Relaxed structures from a DFT study of interstitial H in amorphous InGaZnO4

They can include metastable forms and reference structures, such as a clean host or a free molecule. Learned potentials proposed many of the starting structures, and made any amorphous part.

A periodic cell (Ga24HIn24O96Zn24, charge -1), relaxed in r2SCAN:
169
Lattice="12.9318 0 0 0 12.9318 0 0 0 12.9318" pbc="T T T"
O 10.56 7.84 0.008
O 11.137 1.631 0.122
In 7.833 3.537 0.108
Zn 2.676 9.676 0.196
O 0.123 6.201 0.329
O 4.405 8.712 0.253
O 7.951 1.419 0.438
Zn 11.096 6.062 0.397
In 6.389 7.159 0.37
O 1.732 11.556 0.394
O 5.085 0.997 0.741
O 2.33 1.297 0.698
Ga 3.307 5.394 0.747
O 7.809 5.59 0.682
Ga 1.531 2.936 0.888
O 0.997 9.091 0.892
Ga 0.121 10.741 0.999
In 5.552 10.223 1.154
O 4.964 5.818 1.311
In 11.066 3.263 1.545
Ga 8.648 11.574 1.529
Ga 0.569 7.479 1.571
Zn 10.466 8.637 1.754
O 6.82 11.847 1.833
O 2.354 4.265 1.938
O 6.777 8.656 1.871
Zn 2.413 12.681 1.943
O 0.087 2.719 2.04
O 8.972 3.36 1.982
O 10.87 5.334 2.242
O 4.065 11.339 2.326
O 9.488 10.171 2.362
In 8.747 5.453 2.54
O 1.974 6.696 2.46
O 9.586 12.862 2.485
O 12.402 10.928 2.688
In 5.291 0.231 2.818
In 8.387 1.529 2.768
O 12.207 8.061 2.791
O 6.429 1.964 3.13
Zn 5.347 5.471 3.107
O 9.39 7.446 3.071
H 1.542 12.107 3.247
O 3.32 0.961 3.316
Ga 1.503 5.021 3.417
In 7.998 8.962 3.525
Zn 10.766 11.621 3.477
O 7.134 5.071 3.829
O 2.393 9.207 3.79
Zn 0.363 9.61 3.786
Ga 0.012 2.401 3.891
O 11.133 2.742 3.861
Ga 2.911 7.472 3.87
Zn 3.301 2.72 4.014
In 11.175 6.574 3.968
O 4.681 7.089 3.998
Ga 3.697 10.544 3.982
O 1.516 3.377 4.349
O 4.558 4.077 4.295
O 12.859 5.431 4.387
O 5.32 9.773 4.35
Ga 2.085 0.197 4.657
O 0.317 0.815 4.733
In 6.423 3.179 4.822
O 9.505 5.179 4.947
O 2.383 5.955 4.924
O 5.62 12.617 4.864
O 8.512 2.256 4.997
O 8.254 10.336 5.004
Ga 10.022 3.34 5.163
O 7.261 7.606 5.236
O 2.973 11.604 5.321
Ga 5.455 8.231 5.363
O 10.707 11.969 5.353
Zn 6.519 11.046 5.541
Ga 7.672 5.785 5.574
O 0.316 9.593 5.689
O 3.01 1.469 5.815
Zn 4.231 5.548 5.759
Ga 0.891 5.433 6.014
O 11.3 7.204 5.966
Zn 12.167 12.835 6.223
O 6.235 4.815 6.335
Ga 9.427 11.098 6.401
In 4.712 0.472 6.544
Zn 8.006 1.189 6.59
O 6.196 2.073 6.648
O 4.412 7.351 6.604
Zn 1.671 10.743 6.574
Ga 12.67 8.219 6.7
O 7.826 12.177 6.804
O 10.524 3.563 6.898
O 0.589 3.858 6.901
O 6.025 9.492 6.926
In 10.423 5.684 7.101
O 0.944 12.483 7.056
In 7.866 8.44 7.221
O 9.644 9.375 7.166
In 2.278 2.7 7.285
O 3.415 4.519 7.267
O 8.449 6.239 7.289
O 0.84 6.764 7.258
In 5.303 3.663 7.943
O 2.536 9.89 8.027
O 11.754 1.077 8.114
In 4.291 8.799 8.097
O 10.267 11.647 8.099
O 4.074 1.922 8.316
In 12.113 3.231 8.339
O 5.135 12.393 8.323
O 12.39 8.695 8.447
O 8.524 1.161 8.611
Zn 2.87 5.736 8.749
Zn 10.776 9.827 8.734
O 11.507 5.301 8.797
In 7.152 12.297 8.815
Ga 10.226 0.351 8.899
In 0.665 0.114 8.998
O 1.243 2.275 9.085
Zn 12.819 6.654 9.095
O 7.312 7.789 9.117
Zn 7.823 5.914 9.209
O 3.113 7.485 9.345
O 6.714 4.214 9.447
In 1.242 9.411 9.592
Ga 4.422 0.688 9.687
O 4.015 4.39 9.828
O 0.084 11.167 9.776
O 7.712 10.713 9.948
Zn 7.528 2.328 9.951
O 5.112 9.324 10.022
O 1.274 5.299 10.13
O 3.031 12.362 10.15
O 11.324 2.977 10.268
O 6.294 0.768 10.416
Ga 6.912 9.092 10.351
O 9.252 5.872 10.527
O 10.202 9.296 10.552
In 2.268 3.432 10.662
O 10.242 12.787 10.706
O 0.212 7.803 10.811
Zn 4.122 10.849 10.794
Ga 10.108 4.276 10.903
Ga 5.474 4.697 10.893
O 0.21 0.606 11.129
O 3.601 1.714 11.137
Zn 9.275 10.894 11.123
O 8.747 3.018 11.224
In 3.959 7.826 11.227
O 2.626 9.59 11.184
Zn 11.959 11.907 11.221
O 5.566 6.427 11.428
Zn 9.231 7.635 11.412
Ga 12.211 2.174 11.679
Ga 1.032 6.356 11.655
Zn 11.752 8.884 11.714
In 2.144 0.168 11.903
O 7.531 8.449 11.955
O 5.925 3.399 12.126
O 0.728 3.21 12.156
Zn 9.542 0.842 12.336
O 5.335 11.306 12.251
O 2.678 6.588 12.423
In 6.581 -0.001 12.542
O 3.277 3.817 12.627
O 10.72 4.369 12.629
O 11.791 10.644 12.629
O 8.593 11.855 12.644
Ga 4.436 2.367 12.707

A periodic cell (Ga24HIn24O96Zn24, charge -1), relaxed in HSE06:
169
Lattice="12.9318 0 0 0 12.9318 0 0 0 12.9318" pbc="T T T"
O 10.558 7.833 0.002
O 11.132 1.644 0.108
In 7.801 3.518 0.122
O 4.423 8.717 0.238
Zn 2.682 9.67 0.178
O 0.134 6.254 0.31
O 7.941 1.411 0.442
Zn 11.124 6.063 0.412
In 6.384 7.15 0.371
O 1.737 11.574 0.368
O 2.349 1.314 0.671
Ga 3.308 5.389 0.737
O 7.785 5.565 0.697
O 5.088 0.996 0.753
Ga 1.525 2.937 0.882
O 1.031 9.114 0.941
Ga 0.145 10.755 0.999
In 5.557 10.212 1.17
O 4.95 5.83 1.319
In 11.059 3.262 1.539
Ga 8.629 11.57 1.544
Ga 0.58 7.496 1.578
Zn 10.458 8.632 1.749
O 2.314 4.29 1.917
O 6.773 8.646 1.88
O 6.812 11.836 1.857
Zn 2.441 12.694 1.918
O 0.072 2.695 2.017
O 8.971 3.35 1.975
O 10.862 5.328 2.249
O 4.074 11.327 2.336
O 9.474 10.164 2.357
In 8.748 5.445 2.531
O 1.954 6.701 2.489
O 9.572 12.865 2.477
O 12.402 10.93 2.677
In 5.294 0.216 2.835
In 8.395 1.532 2.773
O 12.196 8.056 2.781
Zn 5.348 5.471 3.111
O 9.383 7.435 3.067
O 6.448 1.927 3.162
H 1.536 12.119 3.206
O 3.336 0.965 3.322
Ga 1.489 5.023 3.42
In 8.003 8.948 3.524
Zn 10.76 11.618 3.455
O 7.144 5.064 3.822
O 2.39 9.189 3.813
Zn 0.365 9.616 3.783
Ga 0.006 2.379 3.864
O 11.134 2.737 3.851
Ga 2.906 7.459 3.889
Zn 3.289 2.723 4.04
In 11.174 6.578 3.96
O 4.672 7.071 4.019
Ga 3.679 10.537 3.986
O 1.495 3.369 4.319
O 4.572 4.061 4.292
O 12.852 5.439 4.395
O 5.29 9.761 4.373
Ga 2.096 0.202 4.639
O 0.326 0.801 4.709
In 6.435 3.184 4.813
O 9.505 5.18 4.939
O 2.378 5.935 4.93
O 5.585 12.598 4.881
O 8.523 2.263 4.999
O 8.236 10.328 4.988
Ga 10.03 3.348 5.151
O 7.258 7.6 5.239
O 2.929 11.598 5.302
O 10.687 11.956 5.334
Ga 5.452 8.223 5.372
Zn 6.504 11.029 5.542
Ga 7.679 5.782 5.566
O 0.292 9.615 5.685
O 3 1.467 5.832
Zn 4.234 5.544 5.761
O 11.286 7.223 5.947
Ga 0.882 5.441 6.018
Zn 12.17 12.791 6.173
O 6.256 4.803 6.327
Ga 9.411 11.095 6.389
In 4.718 0.497 6.546
Zn 8.001 1.185 6.586
O 6.199 2.08 6.63
O 4.413 7.348 6.611
Zn 1.661 10.749 6.587
Ga 12.654 8.24 6.69
O 7.826 12.173 6.805
O 10.552 3.589 6.872
O 0.623 3.871 6.921
O 6.024 9.469 6.939
In 10.428 5.7 7.076
O 0.905 12.48 7.073
O 0.825 6.793 7.229
In 7.854 8.423 7.221
O 9.606 9.383 7.166
In 2.299 2.707 7.307
O 3.451 4.504 7.277
O 8.458 6.234 7.28
In 5.323 3.656 7.932
O 2.529 9.864 8.024
O 11.719 1.117 8.148
In 4.283 8.787 8.101
O 10.279 11.652 8.081
O 4.096 1.927 8.319
In 12.108 3.265 8.332
O 5.15 12.419 8.307
O 12.394 8.731 8.435
O 8.507 1.143 8.621
O 11.534 5.333 8.741
Zn 10.749 9.818 8.723
Zn 2.904 5.714 8.774
In 7.145 12.289 8.808
Ga 10.209 0.34 8.902
In 0.584 0.163 8.98
O 1.248 2.279 9.082
Zn 12.841 6.678 9.074
O 7.343 7.786 9.12
Zn 7.837 5.904 9.206
O 3.167 7.46 9.348
O 6.7 4.206 9.446
In 1.241 9.456 9.595
Ga 4.435 0.691 9.695
O 4.009 4.37 9.845
O 0.125 11.213 9.794
O 7.698 10.717 9.945
Zn 7.526 2.314 9.972
O 5.125 9.307 10.016
O 1.288 5.31 10.138
O 3.112 12.347 10.208
O 11.33 3.027 10.268
Ga 6.919 9.084 10.347
O 6.291 0.756 10.431
O 9.274 5.869 10.517
O 10.195 9.306 10.552
In 2.261 3.438 10.672
O 10.24 12.772 10.707
O 0.227 7.828 10.791
Zn 4.162 10.825 10.832
Ga 10.093 4.276 10.937
Ga 5.467 4.679 10.899
O 0.207 0.634 11.125
O 3.585 1.728 11.128
Zn 9.258 10.904 11.119
O 8.723 3.044 11.242
In 3.977 7.817 11.225
O 2.639 9.569 11.172
Zn 11.971 11.92 11.231
O 5.561 6.404 11.443
Zn 9.231 7.634 11.409
Ga 1.049 6.39 11.641
Ga 12.203 2.201 11.671
Zn 11.742 8.885 11.709
In 2.135 0.178 11.879
O 7.522 8.426 11.949
O 5.907 3.386 12.137
O 0.728 3.215 12.153
O 5.382 11.284 12.281
Zn 9.55 0.801 12.377
O 2.687 6.596 12.423
In 6.573 -0.001 12.56
O 3.276 3.814 12.635
O 10.744 4.372 12.641
O 11.827 10.641 12.624
Ga 4.41 2.348 12.71
O 8.592 11.854 12.662

A periodic cell (Ga24HIn24O96Zn24, charge -1), relaxed in r2SCAN:
169
Lattice="12.9318 0 0 0 12.9318 0 0 0 12.9318" pbc="T T T"
O 11.102 1.638 0.099
In 7.77 3.53 0.165
O 4.413 8.701 0.247
Zn 2.699 9.656 0.199
O 0.109 6.196 0.294
Zn 11.081 6.061 0.418
In 6.39 7.13 0.399
O 1.776 11.631 0.421
O 7.904 1.404 0.485
O 2.392 1.413 0.569
O 4.989 0.958 0.82
Ga 1.533 3.03 0.789
Ga 3.239 5.457 0.798
O 7.777 5.563 0.773
O 1.003 9.086 0.838
Ga 0.17 10.758 0.965
In 5.586 10.198 1.129
O 4.917 5.837 1.327
Ga 0.573 7.474 1.537
Ga 8.635 11.58 1.542
In 11.021 3.257 1.551
Zn 10.433 8.599 1.708
Zn 2.73 12.778 1.703
O 0.093 2.771 1.921
O 6.764 8.643 1.891
O 6.808 11.819 1.896
O 8.935 3.331 2.008
O 2.434 4.174 2.006
O 10.87 5.327 2.248
O 9.519 10.169 2.323
O 4.053 11.298 2.294
O 1.984 6.598 2.36
O 9.601 12.846 2.49
In 8.76 5.4 2.642
O 12.577 11.004 2.681
In 8.385 1.503 2.802
O 12.212 8.058 2.756
In 5.299 0.146 2.922
O 9.382 7.466 2.997
Zn 5.316 5.373 3.087
O 6.407 1.871 3.211
O 3.153 0.797 3.329
Ga 1.465 4.92 3.423
Zn 10.802 11.506 3.364
In 8.004 8.941 3.529
O 2.36 9.082 3.639
Ga 0.039 2.27 3.714
O 11.18 2.676 3.776
O 7.079 5.013 3.835
Ga 2.902 7.367 3.8
Zn 0.349 9.563 3.769
Zn 3.269 2.659 3.851
Ga 3.614 10.438 3.901
In 11.15 6.574 3.961
O 4.666 6.995 4.022
O 1.478 3.244 4.327
O 4.541 3.96 4.275
O 0.331 0.596 4.383
O 12.852 5.417 4.362
O 5.227 9.743 4.372
In 6.453 3.178 4.844
Ga 2.056 0.242 4.879
O 9.43 5.408 4.914
O 2.361 5.881 4.882
O 8.53 2.131 4.986
O 8.174 10.351 4.968
O 5.459 12.544 4.964
O 2.649 11.464 5.061
O 7.21 7.619 5.236
O 10.799 11.569 5.249
Ga 10.327 2.51 5.386
Ga 5.403 8.2 5.363
Ga 7.66 5.804 5.556
Zn 6.449 11 5.596
Zn 4.221 5.536 5.727
O 0.351 9.536 5.661
O 3.048 1.476 5.862
O 11.362 7.195 5.947
H 10.85 1.084 5.956
Ga 0.842 5.452 6.006
Zn 12.1 12.774 5.953
O 6.173 4.859 6.323
Ga 9.406 11.029 6.347
In 4.8 0.597 6.644
Zn 8.009 1.14 6.615
O 4.33 7.369 6.608
Zn 1.582 10.745 6.567
O 6.269 2.134 6.694
Ga 12.695 8.201 6.701
O 7.815 12.136 6.811
O 10.504 3.528 6.876
O 0.569 3.865 6.888
In 10.347 5.62 6.914
O 5.995 9.479 6.946
O 0.895 12.598 6.871
O 9.57 9.346 7.182
In 2.29 2.766 7.282
O 3.398 4.567 7.268
O 8.393 6.218 7.32
O 0.903 6.767 7.271
In 7.81 8.386 7.258
In 5.296 3.761 7.977
O 2.529 9.99 8.015
O 10.306 11.657 8.02
In 4.252 8.838 8.089
O 11.741 1.165 8.342
O 4.121 1.974 8.329
In 12.072 3.307 8.357
O 12.397 8.736 8.429
O 5.158 12.42 8.357
O 8.506 1.13 8.633
O 11.454 5.371 8.643
Zn 2.764 5.828 8.678
Zn 10.736 9.822 8.703
In 7.167 12.273 8.842
In 0.601 0.174 8.889
Ga 10.215 0.321 8.902
O 1.28 2.282 9.061
Zn 12.722 6.697 9.075
Zn 7.828 5.895 9.226
O 7.276 7.764 9.161
O 3.042 7.561 9.346
O 6.702 4.2 9.508
In 1.26 9.425 9.583
Ga 4.451 0.73 9.72
O 0.152 11.236 9.726
O 4.001 4.474 9.819
Zn 7.514 2.319 9.963
O 5.097 9.325 10.027
O 7.709 10.686 9.962
O 1.236 5.328 10.08
O 3.093 12.38 10.161
O 11.305 3.104 10.298
Ga 6.892 9.078 10.379
O 6.294 0.77 10.461
O 10.202 9.314 10.542
In 2.265 3.485 10.62
O 9.226 5.877 10.566
O 10.199 12.742 10.71
O 0.194 7.823 10.78
Zn 4.132 10.859 10.807
Ga 5.434 4.683 10.948
Ga 10.028 4.278 10.972
O 0.168 0.645 11.104
O 3.594 1.77 11.116
In 3.954 7.822 11.219
O 2.621 9.623 11.194
Zn 9.259 10.89 11.151
Zn 11.96 11.925 11.162
O 8.697 2.99 11.281
Zn 9.221 7.652 11.407
O 5.555 6.422 11.458
Ga 1.011 6.371 11.615
Ga 12.171 2.208 11.66
Zn 11.757 8.904 11.7
In 2.086 0.205 11.812
O 7.522 8.454 11.987
O 0.694 3.258 12.082
O 5.84 3.385 12.208
Zn 9.503 0.837 12.346
O 5.346 11.307 12.268
O 2.647 6.614 12.406
In 6.533 0.03 12.582
O 3.205 3.882 12.626
O 11.847 10.672 12.591
O 10.64 4.374 12.684
O 8.552 11.856 12.662
Ga 4.315 2.353 12.769
O 10.575 7.837 12.898

A periodic cell (Ga24HIn24O96Zn24, charge -1), relaxed in HSE06:
169
Lattice="12.9318 0 0 0 12.9318 0 0 0 12.9318" pbc="T T T"
O 11.087 1.657 0.08
In 7.745 3.513 0.176
O 4.426 8.707 0.23
Zn 2.701 9.646 0.175
O 0.12 6.25 0.28
Zn 11.108 6.067 0.43
In 6.391 7.117 0.396
O 1.796 11.651 0.404
O 2.393 1.427 0.54
O 7.882 1.398 0.487
O 4.963 0.938 0.826
Ga 1.517 3.029 0.784
Ga 3.25 5.444 0.773
O 7.756 5.538 0.788
O 1.035 9.112 0.893
Ga 0.2 10.78 0.967
In 5.586 10.184 1.145
O 4.907 5.847 1.332
In 11.017 3.259 1.542
Ga 0.58 7.494 1.55
Ga 8.616 11.579 1.552
Zn 10.425 8.597 1.708
Zn 2.82 12.799 1.651
O 0.074 2.732 1.896
O 6.76 8.632 1.892
O 6.799 11.804 1.913
O 8.938 3.323 1.997
O 2.377 4.216 1.969
O 10.865 5.322 2.255
O 9.502 10.166 2.316
O 4.067 11.287 2.314
O 1.955 6.618 2.406
O 9.585 12.85 2.479
In 8.763 5.393 2.636
O 12.572 11.011 2.67
In 8.399 1.512 2.813
O 12.199 8.059 2.752
In 5.32 0.125 2.95
O 9.372 7.457 2.991
Zn 5.32 5.384 3.091
O 6.429 1.839 3.232
O 3.183 0.803 3.322
Zn 10.791 11.503 3.345
Ga 1.452 4.939 3.425
In 8.003 8.928 3.525
Ga 0.037 2.254 3.688
O 2.362 9.079 3.688
O 11.182 2.66 3.768
O 7.089 5.001 3.828
Ga 2.893 7.364 3.831
Zn 0.348 9.572 3.765
Zn 3.26 2.663 3.876
Ga 3.61 10.437 3.919
In 11.145 6.579 3.956
O 4.654 6.987 4.039
O 1.462 3.248 4.288
O 4.553 3.952 4.263
O 0.352 0.593 4.371
O 12.846 5.432 4.379
O 5.212 9.731 4.392
Ga 2.079 0.247 4.842
In 6.456 3.178 4.832
O 9.429 5.418 4.904
O 2.36 5.864 4.896
O 8.545 2.13 4.99
O 8.162 10.332 4.959
O 5.447 12.53 4.982
O 2.649 11.475 5.068
O 7.207 7.609 5.237
O 10.766 11.582 5.231
Ga 10.339 2.514 5.382
Ga 5.404 8.19 5.372
Ga 7.665 5.799 5.549
Zn 6.443 10.98 5.603
Zn 4.226 5.53 5.734
O 0.321 9.568 5.658
O 3.034 1.472 5.872
O 11.324 7.233 5.927
Zn 12.107 12.748 5.913
H 10.864 1.1 5.983
Ga 0.841 5.458 6.016
O 6.192 4.837 6.314
Ga 9.394 11.026 6.338
In 4.792 0.599 6.641
Zn 7.999 1.129 6.605
O 4.34 7.361 6.614
Zn 1.576 10.754 6.574
O 6.261 2.126 6.666
Ga 12.663 8.23 6.687
O 10.529 3.559 6.846
O 7.814 12.126 6.812
O 0.601 3.877 6.914
In 10.35 5.644 6.895
O 0.859 12.59 6.894
O 5.993 9.456 6.958
O 0.866 6.803 7.236
O 9.536 9.358 7.189
In 2.304 2.763 7.304
O 3.434 4.541 7.277
O 8.398 6.213 7.311
In 7.803 8.371 7.253
In 5.319 3.736 7.96
O 2.521 9.953 8.009
O 10.309 11.665 8.011
In 4.246 8.819 8.093
O 4.138 1.967 8.325
In 12.055 3.339 8.347
O 5.168 12.436 8.345
O 11.701 1.208 8.381
O 12.395 8.773 8.418
O 8.483 1.111 8.64
O 11.473 5.399 8.6
Zn 2.833 5.784 8.728
Zn 10.715 9.821 8.7
In 7.158 12.263 8.833
In 0.543 0.207 8.875
Ga 10.194 0.315 8.904
Zn 12.755 6.713 9.048
O 1.291 2.272 9.061
Zn 7.837 5.888 9.223
O 7.3 7.763 9.157
O 3.105 7.523 9.348
O 6.688 4.188 9.501
In 1.249 9.466 9.582
Ga 4.458 0.725 9.725
O 0.187 11.28 9.746
O 3.995 4.437 9.832
Zn 7.511 2.305 9.985
O 5.107 9.31 10.022
O 7.689 10.692 9.964
O 1.254 5.336 10.09
O 3.15 12.365 10.21
O 11.31 3.152 10.296
Ga 6.897 9.069 10.371
O 6.286 0.757 10.476
O 10.195 9.327 10.546
In 2.252 3.478 10.631
O 9.239 5.876 10.558
O 10.193 12.732 10.709
O 0.208 7.846 10.761
Zn 4.161 10.833 10.837
Ga 5.427 4.659 10.949
Ga 10.018 4.285 10.998
O 0.164 0.67 11.105
O 3.578 1.773 11.103
Zn 9.239 10.903 11.145
In 3.972 7.812 11.217
O 2.628 9.597 11.175
Zn 11.963 11.944 11.17
O 8.679 3.018 11.296
Zn 9.224 7.653 11.404
O 5.547 6.393 11.47
Ga 1.026 6.403 11.604
Ga 12.161 2.233 11.65
Zn 11.749 8.909 11.698
In 2.073 0.208 11.788
O 7.511 8.429 11.977
O 0.691 3.268 12.08
O 5.829 3.367 12.214
O 5.373 11.29 12.298
Zn 9.5 0.807 12.379
O 2.655 6.623 12.409
In 6.519 0.026 12.595
O 3.214 3.876 12.62
O 11.891 10.675 12.586
O 10.668 4.383 12.69
O 8.546 11.861 12.676
Ga 4.295 2.333 12.759
O 10.573 7.836 12.895

A periodic cell (Ga24HIn24O96Zn24, charge -1), relaxed in r2SCAN:
169
Lattice="12.9318 0 0 0 12.9318 0 0 0 12.9318" pbc="T T T"
O 11.165 1.64 0.096
In 7.855 3.548 0.073
Zn 2.717 9.752 0.235
O 0.124 6.268 0.306
O 4.438 8.771 0.271
O 8.001 1.427 0.391
Zn 11.106 6.083 0.36
In 6.391 7.204 0.379
O 1.757 11.671 0.466
O 5.14 1.097 0.711
O 2.488 1.423 0.698
Ga 3.327 5.448 0.687
O 7.818 5.621 0.653
Ga 1.475 2.936 0.914
O 1.058 9.156 0.978
Ga 0.168 10.794 1.006
In 5.529 10.309 1.204
O 4.963 5.865 1.32
In 11.082 3.282 1.52
Ga 0.61 7.504 1.565
Ga 8.598 11.566 1.56
Zn 10.43 8.608 1.747
O 2.312 4.322 1.807
O 8.992 3.382 1.928
O 6.8 8.726 1.858
O 6.785 11.917 1.859
Zn 2.617 12.828 1.941
O 0.064 2.644 2.045
O 10.873 5.358 2.201
O 9.521 10.181 2.381
O 3.972 11.381 2.354
O 9.632 12.847 2.431
In 8.741 5.455 2.513
O 1.987 6.703 2.469
O 12.542 11.067 2.746
In 8.482 1.535 2.76
O 12.211 8.079 2.775
In 5.148 0.502 2.868
O 6.563 2.02 3.104
Zn 5.309 5.396 3.097
O 9.397 7.441 3.078
H 0.592 12.341 3.211
O 1.343 0.035 3.393
Ga 1.587 4.96 3.408
In 7.996 8.947 3.534
Zn 10.742 11.57 3.462
O 11.115 2.779 3.784
O 7.134 5.087 3.81
O 2.387 9.207 3.831
Zn 0.37 9.545 3.761
Ga 0.007 2.376 3.928
Zn 3.386 2.408 3.867
In 11.208 6.532 3.94
Ga 2.929 7.479 3.861
O 4.691 7.049 4.014
Ga 3.657 10.61 4.028
O 1.641 3.248 4.195
O 4.524 3.979 4.258
O 12.9 5.364 4.344
O 5.263 9.777 4.347
In 6.436 3.183 4.807
O 9.513 5.166 4.942
O 2.398 5.942 4.909
O 5.518 12.595 4.861
O 8.546 2.239 5.018
O 8.208 10.341 4.994
Ga 10.048 3.326 5.144
O 7.251 7.618 5.233
Ga 1.628 0.153 5.311
O 0.034 1.193 5.32
O 2.818 11.575 5.341
O 10.661 11.925 5.321
Ga 5.434 8.237 5.361
Ga 7.677 5.794 5.548
Zn 6.478 11.058 5.518
Zn 4.255 5.538 5.704
O 0.233 9.567 5.661
O 2.969 1.416 5.758
O 11.302 7.15 5.942
Ga 0.89 5.506 5.99
O 6.229 4.83 6.298
Ga 9.376 11.095 6.376
Zn 11.883 12.873 6.459
In 4.728 0.505 6.553
Zn 8.038 1.206 6.615
O 6.221 2.087 6.648
O 4.389 7.362 6.609
Zn 1.646 10.553 6.565
Ga 12.604 8.216 6.704
O 7.806 12.188 6.813
O 10.555 3.533 6.882
O 0.616 3.931 6.868
O 6.016 9.502 6.917
O 0.9 12.376 6.997
In 10.406 5.648 7.095
In 2.304 2.782 7.193
O 3.441 4.564 7.237
O 0.85 6.82 7.246
In 7.848 8.438 7.218
O 9.613 9.403 7.186
O 8.444 6.245 7.275
In 5.321 3.698 7.931
O 10.358 11.71 8.013
In 4.305 8.811 8.104
O 2.555 9.918 8.073
O 11.788 1.055 8.207
O 4.069 1.939 8.252
In 12.158 3.219 8.297
O 5.105 12.402 8.338
O 12.369 8.715 8.445
O 8.539 1.16 8.638
Zn 2.907 5.788 8.716
Zn 10.778 9.877 8.725
O 11.527 5.295 8.772
In 7.127 12.323 8.826
In 0.786 0.113 8.994
Ga 10.225 0.352 8.953
O 1.282 2.288 9.009
Zn 12.822 6.66 9.081
O 7.265 7.791 9.104
Zn 7.823 5.925 9.211
O 6.715 4.254 9.438
O 3.105 7.525 9.368
In 1.245 9.414 9.61
Ga 4.41 0.733 9.664
O 0.102 11.191 9.732
O 4.036 4.418 9.76
O 7.724 10.722 9.923
Zn 7.515 2.364 9.975
O 5.105 9.381 10.027
O 1.284 5.336 10.124
O 2.96 12.43 10.107
O 11.362 2.995 10.231
Ga 6.907 9.11 10.336
O 6.283 0.798 10.393
O 9.298 5.916 10.484
O 10.218 9.328 10.542
In 2.285 3.473 10.618
O 10.25 12.739 10.733
O 0.209 7.837 10.799
Zn 4.096 10.915 10.776
Ga 10.153 4.312 10.859
Ga 5.446 4.733 10.898
O 0.24 0.624 11.12
O 3.601 1.752 11.109
O 8.772 3.095 11.179
In 3.965 7.896 11.246
O 2.615 9.659 11.218
Zn 9.252 10.876 11.152
Zn 12.004 11.915 11.203
O 5.54 6.463 11.442
Zn 9.231 7.65 11.392
Ga 1.046 6.399 11.641
Ga 12.224 2.197 11.65
Zn 11.75 8.907 11.716
In 2.163 0.235 11.925
O 7.54 8.472 11.934
O 0.777 3.19 12.142
O 5.973 3.404 12.063
O 5.255 11.391 12.272
Zn 9.585 0.779 12.381
O 2.662 6.699 12.44
O 3.403 3.966 12.474
In 6.582 0.032 12.557
O 10.81 4.383 12.576
O 11.849 10.663 12.637
Ga 4.439 2.438 12.679
O 8.567 11.82 12.667
O 10.55 7.862 12.923
